Relaxed structures from a DFT study of AlMe3 adsorbed on hydroxylated MgO(111), with 13.1 bridging OH per nm²

They can include metastable forms and reference structures, such as a clean host or a free molecule. Learned potentials proposed many of the starting structures, and made any amorphous part.

A slab (AlC3H33Mg36O48), relaxed in r2SCAN+rVV10 with the first 36 atoms held:
121
Lattice="10.2758 0 0 -5.1379 8.8991 0 0 0 30" pbc="T T F"
H 0.854 1.482 5
H 5.992 1.482 5
H 3.423 2.966 5
H 8.561 2.966 5
H 0.854 4.449 5
H 5.992 4.449 5
H -1.714 5.932 5
H 3.423 5.932 5
H 0.854 7.415 5
H 5.992 7.415 5
H -1.714 8.898 5
H 3.424 8.898 5
O 0.855 1.48 5.954
O 5.993 1.48 5.954
O 3.424 2.963 5.954
O 8.562 2.963 5.954
O 0.855 4.446 5.954
O 5.993 4.446 5.954
O -1.714 5.929 5.954
O 3.424 5.929 5.954
O 0.855 7.412 5.954
O 5.993 7.412 5.954
O -1.714 8.896 5.954
O 3.424 8.896 5.954
Mg 2.567 1.48 7.016
Mg 7.705 1.48 7.016
Mg -0.002 2.963 7.016
Mg 5.136 2.963 7.016
Mg 2.567 4.446 7.016
Mg 7.705 4.446 7.016
Mg -0.002 5.93 7.016
Mg 5.136 5.93 7.016
Mg -2.57 7.413 7.016
Mg 2.567 7.413 7.016
Mg -0.002 8.896 7.016
Mg 5.136 8.896 7.016
O 4.279 1.479 8.231
O 9.418 1.479 8.234
O 1.71 2.961 8.233
O 6.851 2.967 8.237
O -0.859 4.448 8.235
O 4.279 4.446 8.23
O 1.707 5.93 8.236
O 6.85 5.93 8.238
O -0.859 7.413 8.237
O 4.279 7.414 8.233
O -3.425 8.891 8.24
O 1.713 8.898 8.232
Mg 3.421 0.004 9.443
Mg 5.994 1.482 9.449
Mg 3.422 2.962 9.45
Mg 8.563 2.959 9.449
Mg 0.857 4.442 9.446
Mg 5.984 4.442 9.444
Mg -1.717 5.929 9.439
Mg 3.423 5.928 9.449
Mg 0.867 7.417 9.436
Mg 5.987 7.414 9.449
Mg 0.852 1.48 9.453
Mg 3.426 8.898 9.455
O 5.144 0.001 10.643
O -0.007 2.963 10.649
O 5.134 2.959 10.649
O 5.131 5.93 10.645
O 2.566 1.474 10.659
O 7.707 1.485 10.664
O 2.564 4.446 10.65
O -2.558 4.463 10.674
O -0.02 5.934 10.664
O -2.559 7.394 10.692
O 2.565 7.413 10.659
O 5.139 8.895 10.663
Mg 6.805 5.899 11.849
Mg -0.796 7.436 11.805
Mg 1.699 0.007 11.892
Mg -0.862 1.496 11.901
Mg 4.272 1.473 11.883
Mg 1.702 2.97 11.891
Mg 6.838 2.954 11.89
Mg -0.855 4.448 11.855
Mg 4.27 4.433 11.889
Mg 1.724 5.928 11.887
Mg 4.282 7.414 11.889
Mg 1.722 8.897 11.899
O 8.573 0.003 12.945
O 0.852 1.485 12.944
O 5.98 1.467 12.941
O 3.412 2.942 12.939
O -1.72 3.015 12.942
O 5.981 4.437 12.901
O 0.829 4.466 12.895
O 3.432 5.929 12.938
O -4.256 7.394 12.943
O 0.848 7.404 12.926
O -1.717 8.823 12.932
O -1.796 6.022 13.278
H -2.13 6.938 13.39
H 0.755 4.479 13.848
H 3.508 0.043 13.878
H 0.874 1.509 13.898
H 5.98 1.518 13.894
H -1.707 3.005 13.898
H 3.43 2.996 13.893
H 6.081 4.479 13.851
H 3.408 5.892 13.892
H 0.762 7.371 13.877
H 5.913 7.362 13.892
H 3.409 8.895 13.899
Al -1.706 5.688 15.146
H 0.025 3.664 15.484
H 6.855 3.659 15.504
H 0.879 5.208 15.616
H -0.811 8.139 15.614
H -2.578 8.157 15.599
H 5.998 5.198 15.654
C -0.087 4.714 15.784
C 6.966 4.705 15.817
C -1.703 7.551 15.873
H -0.202 4.687 16.875
H 7.08 4.666 16.908
H -1.712 7.508 16.968

A slab (AlC3H33Mg36O48), relaxed in r2SCAN+rVV10 with the first 36 atoms held:
121
Lattice="10.2758 0 0 -5.1379 8.8991 0 0 0 30" pbc="T T F"
H 0.854 1.482 5
H 5.992 1.482 5
H 3.423 2.966 5
H 8.561 2.966 5
H 0.854 4.449 5
H 5.992 4.449 5
H -1.714 5.932 5
H 3.423 5.932 5
H 0.854 7.415 5
H 5.992 7.415 5
H -1.714 8.898 5
H 3.424 8.898 5
O 0.855 1.48 5.954
O 5.993 1.48 5.954
O 3.424 2.963 5.954
O 8.562 2.963 5.954
O 0.855 4.446 5.954
O 5.993 4.446 5.954
O -1.714 5.929 5.954
O 3.424 5.929 5.954
O 0.855 7.412 5.954
O 5.993 7.412 5.954
O -1.714 8.896 5.954
O 3.424 8.896 5.954
Mg 2.567 1.48 7.016
Mg 7.705 1.48 7.016
Mg -0.002 2.963 7.016
Mg 5.136 2.963 7.016
Mg 2.567 4.446 7.016
Mg 7.705 4.446 7.016
Mg -0.002 5.93 7.016
Mg 5.136 5.93 7.016
Mg -2.57 7.413 7.016
Mg 2.567 7.413 7.016
Mg -0.002 8.896 7.016
Mg 5.136 8.896 7.016
O 1.713 0.002 8.239
O 4.279 1.48 8.237
O 9.417 1.479 8.233
O 1.712 2.963 8.238
O 6.845 2.962 8.236
O -0.859 4.447 8.23
O 4.279 4.445 8.235
O 1.714 5.926 8.237
O 6.848 5.932 8.232
O -0.858 7.414 8.231
O 4.28 7.414 8.234
O 1.713 8.894 8.232
Mg 0.849 1.479 9.449
Mg 6.005 1.475 9.436
Mg 3.421 2.964 9.439
Mg 8.562 2.965 9.449
Mg 0.847 4.451 9.444
Mg 5.995 4.451 9.446
Mg -1.716 5.931 9.45
Mg 3.425 5.934 9.449
Mg 0.856 7.411 9.45
Mg -1.716 8.89 9.444
Mg 5.99 7.413 9.453
Mg 3.426 8.894 9.455
O -0.007 2.964 10.646
O -0.004 5.933 10.649
O 5.131 5.93 10.649
O 0.006 8.892 10.644
O 2.579 1.499 10.691
O 7.703 1.48 10.658
O 5.118 2.959 10.664
O 2.58 4.43 10.674
O 7.703 4.447 10.651
O -2.571 7.419 10.659
O 2.569 7.408 10.664
O -5.137 8.897 10.663
Mg 4.341 1.457 11.807
Mg 1.668 2.994 11.849
Mg 9.42 1.479 11.889
Mg 6.862 2.965 11.886
Mg 4.283 4.445 11.855
Mg -0.868 4.46 11.89
Mg 1.701 5.939 11.889
Mg 6.841 5.923 11.891
Mg -0.865 7.42 11.883
Mg 4.276 7.397 11.901
Mg -3.438 8.886 11.891
Mg 1.723 8.895 11.899
O 3.421 0.068 12.932
O 0.883 1.499 12.942
O 5.987 1.489 12.927
O -1.706 2.964 12.938
O 5.966 4.427 12.894
O 0.845 4.455 12.903
O 3.42 5.878 12.941
O -1.725 5.95 12.94
O 0.843 7.425 12.94
O 5.991 7.409 12.944
O 3.435 8.89 12.945
O 3.344 2.87 13.277
H 2.999 1.959 13.392
H 5.899 4.404 13.848
H 0.776 1.527 13.892
H 5.905 1.527 13.878
H -1.731 3 13.892
H 0.952 4.422 13.853
H -1.71 5.899 13.893
H 3.418 5.883 13.897
H 0.841 7.376 13.894
H 6.01 7.383 13.898
H -1.639 8.849 13.879
H 3.407 8.898 13.899
Al 3.442 3.199 15.145
H 5.281 5.107 15.547
H 1.832 5.329 15.454
H 2.441 0.763 15.557
H 6.064 3.52 15.567
H 4.203 0.72 15.668
H 0.917 3.837 15.691
C 5.128 4.048 15.79
C 1.909 4.293 15.809
C 3.319 1.34 15.875
H 5.041 4.02 16.884
H 2.052 4.372 16.895
H 3.254 1.392 16.968
